Relaxed surfaces of Na3CaTbMo4O16 (P-1)

Miller indices refer to the conventional cell with roughly a = 9.9 Å, b = 9.9 Å, c = 9.9 Å, alpha = 69.9°, beta = 71.7°, gamma = 110.1°. A slab's termination, or an adsorbate's site, needn't be the most stable one. Unless it was free, the lattice is the bulk crystal's, which may come from another functional.

A (001) slab (4 Ca, 16 Mo, 12 Na, 64 O and 4 Tb atoms), relaxed in r2SCAN:
100
Lattice="9.9016 0 0 3.5006 9.3143 0 0 0 34.1832" pbc="T T F"
O 10.61 2 7.8
Na 7.427 0.963 9.391
Mo 0.922 1.848 9.487
O 5.658 6.186 9.492
O 2.572 1.348 9.887
O 9.558 0.645 10.079
O 10.536 3.43 10.231
Na 8.527 4.407 10.577
O 9.893 6.233 10.615
O 7.982 8.345 10.724
O 7.011 2.613 10.958
Na 1.993 5.065 11.129
Mo 5.57 6.317 11.18
O 10.718 8.887 11.18
Mo 9.417 7.675 11.455
O 4.303 5.203 11.726
O 5.024 8.002 11.665
Ca 3.107 0.484 11.872
O 7.157 5.817 11.861
Tb 12.847 8.981 12.098
O 0.939 1.424 12.462
Mo 6.698 2.183 12.622
O 5.191 1.273 12.714
O 9.121 3.85 12.853
O 11.864 6.946 12.853
O 2.163 3.839 13.218
O 9.066 7.367 13.199
O 8.058 1.213 13.278
Mo 10.556 2.926 13.403
O 6.378 3.668 13.575
Ca 4.213 4.586 13.998
Tb 7.912 5.484 14.054
O 5.679 6.398 14.22
O 6.533 9.192 14.2
O 3.746 8.634 14.269
Mo 11.397 6.656 14.582
O 10.134 5.416 14.833
Mo 5.332 8.072 14.83
Na 8.805 9.072 14.874
O 10.362 2.449 15.056
O 2.928 6.004 15.387
O 10.929 8.12 15.384
Na 8.667 0.776 15.575
O 6.375 1.601 15.833
O 7.847 7.039 15.82
O 7.723 4.166 16.009
O 4.838 3.962 16.146
Mo 6.346 3.17 16.594
O 5.266 8.101 16.569
Na 9.982 3.983 16.788
Na 4.215 5.972 17.395
O 8.932 1.853 17.614
Mo 7.851 6.785 17.59
O 9.359 5.993 18.037
O 6.474 5.789 18.174
O 6.351 2.916 18.363
O 7.823 8.354 18.35
Na 5.53 9.179 18.608
O 3.268 1.835 18.799
O 11.269 3.951 18.796
O 3.835 7.506 19.127
Na 5.392 0.883 19.309
Mo 8.866 1.883 19.353
O 4.063 4.539 19.35
Mo 2.8 3.299 19.601
O 0.55 1.321 19.915
O 7.664 0.763 19.983
O 8.518 3.557 19.963
Tb 6.286 4.471 20.129
Ca 9.985 5.368 20.185
O 7.819 6.287 20.608
Mo 3.642 7.029 20.78
O 6.139 8.741 20.906
O 5.132 2.587 20.984
O 12.035 6.116 20.965
O 2.333 3.009 21.33
O 5.076 6.105 21.33
O 9.006 8.682 21.469
Mo 7.499 7.772 21.561
O 3.357 8.531 21.722
Tb 1.35 0.974 22.086
Ca 7.59 0.157 22.312
O 7.04 4.138 22.322
O 9.174 1.953 22.518
O 9.894 4.752 22.457
Mo 4.78 2.28 22.728
O 3.48 1.068 23.003
Mo 8.627 3.638 23.003
Na 2.303 4.89 23.055
O 7.187 7.342 23.225
O 6.216 1.61 23.459
O 4.304 3.722 23.568
Na 5.67 5.548 23.607
O 3.661 6.525 23.952
O 4.639 9.31 24.104
O 11.625 8.607 24.296
O 8.54 3.769 24.692
Mo 3.374 8.107 24.696
Na 6.771 8.992 24.792
O 3.587 7.955 26.383

A (-111) slab (4 Ca, 16 Mo, 12 Na, 64 O and 4 Tb atoms), relaxed in r2SCAN:
100
Lattice="11.3017 0 0 -0.0235 11.3422 0 0 0 26.615" pbc="T T F"
O 7.573 0.375 7.83
O 3.546 5.254 7.762
O 1.395 9.408 7.781
O 9.693 7.571 7.905
O 7.387 3.195 8.018
O 0.741 0.915 8.09
O 3.811 2.408 8.074
O 10.426 4.724 8.137
Na 2.268 7.268 8.485
Na 8.858 9.735 8.594
Mo 7.642 1.738 8.898
Mo 3.561 3.942 8.882
Mo 0.977 10.663 8.904
Tb 11.236 2.809 9.049
Mo 10.164 6.3 8.984
Ca 4.296 0.53 9.372
Na 6.943 5.14 9.37
O 9.313 1.822 9.615
O 1.896 3.877 9.649
O 10.809 10.213 9.744
O 0.399 6.738 9.781
O 6.233 1.558 10.046
O 4.911 4.175 10.032
O 2.388 10.758 10.015
O 8.872 6.187 10.185
O 3.185 6.469 10.609
O 7.945 10.576 10.639
O 0.646 1.561 10.86
O 10.65 4.09 10.892
O 6.043 6.743 10.872
O 5.122 10.349 10.885
O 3.602 1.877 11.09
O 7.645 3.759 11.144
Na 9.958 0.319 11.416
Ca 1.277 5.352 11.406
Mo 4.562 6.461 11.734
Mo 6.622 10.616 11.78
Tb 5.612 2.877 11.917
Mo 2.007 1.843 11.967
Mo 9.226 3.866 11.978
Na 8.011 7.168 12.153
Na 3.109 9.9 12.17
O 4.585 4.904 12.633
O 6.597 0.84 12.66
O 1.732 3.401 12.729
O 9.499 2.38 12.815
O 4.287 7.836 12.834
O 6.862 9.228 12.876
O 1.953 0.555 13.131
O 9.316 5.196 13.14
O 1.838 6.214 13.475
O 9.201 10.854 13.484
O 4.292 2.182 13.739
O 6.867 3.574 13.781
O 1.655 9.03 13.8
O 9.422 8.009 13.886
O 6.569 6.506 13.982
O 4.557 10.569 13.955
Na 8.045 1.51 14.445
Na 3.142 4.242 14.462
Mo 1.928 7.544 14.637
Mo 9.146 9.567 14.648
Tb 5.541 8.533 14.698
Mo 4.532 0.794 14.835
Mo 6.592 4.949 14.881
Ca 9.876 6.058 15.21
Na 1.196 11.091 15.199
O 3.509 7.651 15.471
O 7.552 9.533 15.525
O 6.032 1.061 15.73
O 5.11 4.667 15.743
O 0.504 7.32 15.723
O 10.507 9.849 15.755
O 3.209 0.834 15.976
O 7.969 4.941 16.006
O 2.282 5.223 16.43
O 8.765 0.652 16.6
O 6.243 7.235 16.583
O 4.92 9.852 16.569
O 10.755 4.672 16.834
O 0.345 1.197 16.871
O 9.258 7.532 16.966
O 1.84 9.588 17
Na 4.211 6.27 17.245
Ca 6.858 10.88 17.244
Mo 0.99 5.11 17.631
Tb 11.219 8.601 17.567
Mo 10.177 0.747 17.711
Mo 7.593 7.467 17.733
Mo 3.512 9.672 17.717
Na 2.296 1.675 18.021
Na 8.886 4.142 18.13
O 0.728 6.686 18.478
O 7.343 9.002 18.541
O 10.413 10.495 18.525
O 3.767 8.215 18.597
O 1.461 3.839 18.71
O 9.759 2.002 18.834
O 3.58 11.035 18.785
O 7.608 6.156 18.853

A (1-10) slab (4 Ca, 16 Mo, 12 Na, 64 O and 4 Tb atoms), relaxed in r2SCAN:
100
Lattice="9.8955 0 0 3.4637 9.2931 0 0 0 34.2014" pbc="T T F"
O 8.152 7.019 7.661
Na 6.73 0.402 9.378
Mo 8.146 6.812 9.357
O 2.502 3.542 9.477
O 7.96 5.136 9.767
O 9.712 7.554 9.986
O 6.752 7.757 10.03
Ca 3.04 0.628 10.522
O 4.358 9.209 10.637
O 9.481 2.408 10.713
O 5.24 1.306 10.93
Mo 2.384 3.951 11.137
Na 4.785 6.853 11.101
O 7.995 0.06 11.196
Mo 9.573 0.876 11.485
O 10.955 5.133 11.512
O 3.877 4.736 11.59
Na 8.574 4.265 11.787
O 2.266 2.311 11.926
Tb 10.662 7.338 12.014
O 8.46 6.686 12.378
Mo 5.792 1.434 12.621
O 7.193 2.45 12.724
O 6.788 9.111 12.735
O 3.007 7.593 12.835
O 10.013 1.094 13.218
O 5.81 6.398 13.199
O 9.651 9.088 13.297
Mo 7.19 7.448 13.353
O 4.543 2.221 13.596
Na 4.444 4.642 13.969
Tb 2.281 1.519 14.09
O 2.157 3.915 14.239
O 9.191 4.123 14.244
O 10.656 6.544 14.229
Mo 3.456 7.907 14.558
Na 8.526 1.96 14.819
Mo 10.649 4.849 14.828
O 5.05 8.68 14.825
O 7.756 7.496 15.021
O 3.52 6.386 15.405
O 12.111 8.873 15.356
Ca 9.87 8.402 15.533
O 6.451 1.46 15.817
O 0.854 2.104 15.855
O 3.583 1.187 16.035
O 4.83 3.81 16.168
Mo 5.006 2.137 16.586
O 10.619 5.006 16.594
Na 6.37 8.272 16.817
Na 3.217 5.126 17.384
Mo 1.117 1.968 17.616
O 8.863 8.392 17.607
O 1.293 0.295 18.033
O 2.54 2.918 18.166
O 5.269 2.001 18.346
O 9.567 2.645 18.384
Ca 9.613 4.996 18.669
O 7.371 4.525 18.845
O 6.067 7.012 18.797
O 11.726 5.902 19.18
Na 7.493 2.145 19.383
O 4.537 4.718 19.377
Mo 8.833 8.549 19.374
Mo 6.131 5.491 19.643
O 3.966 0.19 19.963
O 8.826 6.854 19.973
O 10.292 9.275 19.958
Tb 3.842 2.586 20.111
Na 5.143 8.756 20.232
O 1.58 1.884 20.605
Mo 2.397 5.95 20.848
O 9.831 4.31 20.905
O 6.005 3.011 20.983
O 3.777 7 21.003
O 6.579 5.805 21.367
O 8.826 1.655 21.477
O 2.799 4.287 21.466
Mo 10.227 2.671 21.58
O 11.023 6.712 21.823
Tb 8.82 6.06 22.188
O 3.857 1.794 22.275
Na 10.908 9.133 22.415
O 5.71 8.662 22.611
Mo 6.446 3.229 22.716
O 8.527 8.265 22.689
O 8.024 4.045 23.005
Mo 3.739 0.154 23.064
Na 4.801 6.545 23.1
O 10.779 2.799 23.271
O 6.537 1.697 23.488
O 5.229 4.189 23.564
Ca 3.083 3.477 23.679
O 2.835 5.641 24.172
O 9.77 5.844 24.215
O 11.522 8.262 24.434
O 3.621 0.563 24.724
Na 9.289 3.703 24.824
Mo 11.337 6.586 24.844
O 11.33 6.379 26.54

A (103) slab (8 Ca, 32 Mo, 24 Na, 128 O and 8 Tb atoms), relaxed in r2SCAN:
200
Lattice="9.9016 0 0 3.9994 24.8164 0 0 0 28.347" pbc="T T F"
O 3.94 23.377 7.621
O 4.181 13.42 7.892
O 9.018 17.606 8.029
O 5.461 2.884 8.474
O 11.368 20.195 8.485
O 9.751 6.013 8.82
O 4.331 20.657 8.833
O 2.322 0.497 8.869
O 11.444 10.402 9.045
O 4.424 10.525 8.971
O 3.332 18.032 9.011
O 7.002 5.548 9.128
O 7.79 22.76 9.176
Ca 9.997 21.851 9.269
Mo 13.592 23.57 9.283
O 8.861 3.248 9.37
O 3.134 8.043 9.425
Mo 12.817 19.683 9.351
O 5.321 0.239 9.451
Na 1.966 6.193 9.508
Na 5.257 7.076 9.54
O 8.398 20.051 9.458
O 9.299 0.527 9.592
O 4.026 5.176 9.591
Na 10.814 12.47 9.635
Mo 4.391 13.542 9.575
Mo 8.97 18.286 9.58
Mo 8.578 5.068 9.671
Mo 3.026 9.782 9.715
Na 6.484 10.723 9.722
Na 12.013 16.2 9.676
O 12.08 22.761 9.749
Mo 7.666 24.5 9.722
Ca 7.162 1.718 9.813
Tb 0.995 2.179 9.84
Mo 4.633 3.552 9.85
Tb 6.328 21.077 9.788
O 4.244 15.275 9.966
Na 5.416 17.173 10.017
O 6.01 12.958 10.094
O 5.099 22.936 10.239
O 3.23 2.499 10.293
O 3.03 12.677 10.415
O 10.563 18.033 10.36
O 7.728 17.424 10.496
O 10.442 14.625 10.585
O 1.111 4.256 10.801
O 5.852 3.336 11.121
O 5.76 8.754 11.103
O 5.461 19.363 11.066
O 12.502 19.879 11.114
O 8.62 5.406 11.418
O 7.375 24.537 11.43
O 3.041 10.011 11.533
O 7.908 11.159 11.471
O 9.945 21.929 11.575
O 0.868 1.584 11.947
O 10.611 11.841 11.894
O 7.163 21.442 11.851
O 2.68 16.443 11.97
O 7.88 1.619 12.085
O 9.805 9.113 12.229
Na 12.26 22.007 12.187
Ca 6.603 12.964 12.314
Mo 10.175 14.762 12.305
O 4.421 13.911 12.429
O 5.635 16.492 12.37
Mo 9.319 10.763 12.469
O 9.113 19.298 12.469
Na 5.682 23.249 12.537
Na 3.189 1.778 12.648
Mo 0.956 4.649 12.559
Tb 2.935 12.032 12.616
Tb 11.376 18.337 12.562
Mo 8.762 21.061 12.552
O 13.275 24.053 12.603
Mo 5.542 9.376 12.724
O 5.187 11.157 12.73
O 8.653 13.976 12.736
Mo 4.114 15.651 12.736
O 9.864 16.498 12.703
Mo 9.317 0.956 12.84
Na 7.302 3.937 12.759
O 10.904 6.37 12.8
Na 8.568 7.259 12.832
Mo 4.972 19.647 12.79
Ca 7.684 17.444 12.876
Na 2.056 8.46 13.026
O 4.492 21.297 13.043
O 2.462 4.048 13.249
O 11.543 14.054 13.203
O 3.677 18.58 13.364
O 9.565 3.809 13.5
O 7.103 9.114 13.524
O 4.351 8.467 13.655
O 11.353 20.41 13.747
O 6.398 19.28 13.766
O 6.903 5.892 13.901
O 2.068 0.022 14.156
O 1.886 10.551 14.163
O 8.912 11.099 14.184
O 8.73 21.628 14.191
O 3.895 15.758 14.446
O 9.347 1.239 14.6
O 4.4 2.37 14.581
O 6.448 13.182 14.692
O 3.695 12.536 14.823
O 11.134 17.841 14.847
O 7.121 3.07 14.983
O 9.157 7.595 15.144
O 8.336 17.602 15.098
O 6.306 0.353 15.304
Na 8.742 13.19 15.321
Ca 3.114 4.205 15.471
Na 12.132 14.391 15.515
O 9.795 15.28 15.547
Mo 11.383 20.693 15.507
Mo 5.826 2.002 15.557
O 0.934 5.152 15.644
Mo 6.684 5.999 15.611
O 2.145 7.674 15.611
O 5.611 10.492 15.617
Mo 5.256 12.273 15.623
Na 3.496 17.713 15.588
Tb 7.863 9.617 15.731
Na 7.609 19.872 15.699
O 11.424 22.413 15.744
Mo 2.036 0.589 15.795
Tb 9.324 3.312 15.785
Mo 9.842 17.001 15.788
Na 9.116 23.217 15.81
O 1.685 2.352 15.878
O 6.377 7.739 15.918
Mo 11.381 10.887 15.878
O 5.163 5.157 15.977
Mo 10.524 6.888 16.042
Ca 4.195 8.686 16.033
O 10.895 12.537 16.118
Na 12.439 24.459 16.16
O 12.82 20.031 16.262
O 8.118 5.207 16.377
O 9.93 20.066 16.4
O 3.635 0.208 16.496
O 10.088 9.809 16.453
O 7.758 11.638 16.814
O 4.852 24.537 16.772
O 2.89 10.491 16.876
O 12.079 16.244 16.929
O 7.422 21.929 16.917
O 8.198 1.77 17.233
O 5.038 12.896 17.244
O 4.946 18.314 17.226
O 5.337 2.287 17.281
O 9.688 17.394 17.546
O 10.258 7.024 17.762
O 3.07 4.225 17.851
O 7.768 8.972 17.932
O 10.136 3.616 17.987
O 7.568 19.151 18.054
O 9.698 23.53 18.108
Na 5.383 4.477 18.33
O 4.788 8.692 18.253
O 6.555 6.375 18.381
Mo 6.165 18.097 18.497
Tb 9.803 19.471 18.507
Ca 3.636 19.932 18.534
Tb 4.47 0.573 18.559
Na 4.314 10.926 18.625
Mo 7.772 11.868 18.632
Mo 7.132 21.966 18.625
O 12.619 23.705 18.598
Na 8.686 5.45 18.671
Na 9.886 9.18 18.712
Mo 12.122 16.581 18.676
Mo 1.828 3.363 18.767
Mo 6.407 8.108 18.772
Na 5.541 14.573 18.807
Na 8.832 15.456 18.839
O 6.772 16.473 18.756
O 11.4 21.123 18.755
O 2.4 1.599 18.889
O 7.664 13.606 18.922
O 5.477 21.411 18.896
Mo 7.883 1.967 18.996
O 11.839 18.402 18.977
Mo 11.107 22.896 19.064
Ca 4.8 24.615 19.078
O 3.796 16.101 19.219
O 7.007 23.706 19.171
O 7.466 3.617 19.336
O 9.255 11.247 19.302
O 6.374 11.125 19.376
O 6.467 0.992 19.514
O 10.949 15.636 19.527
O 8.476 21.152 19.478
O 9.331 1.455 19.862
O 5.337 18.766 19.873
O 1.78 4.043 20.318
O 6.617 8.229 20.455
O 10.858 23.089 20.726
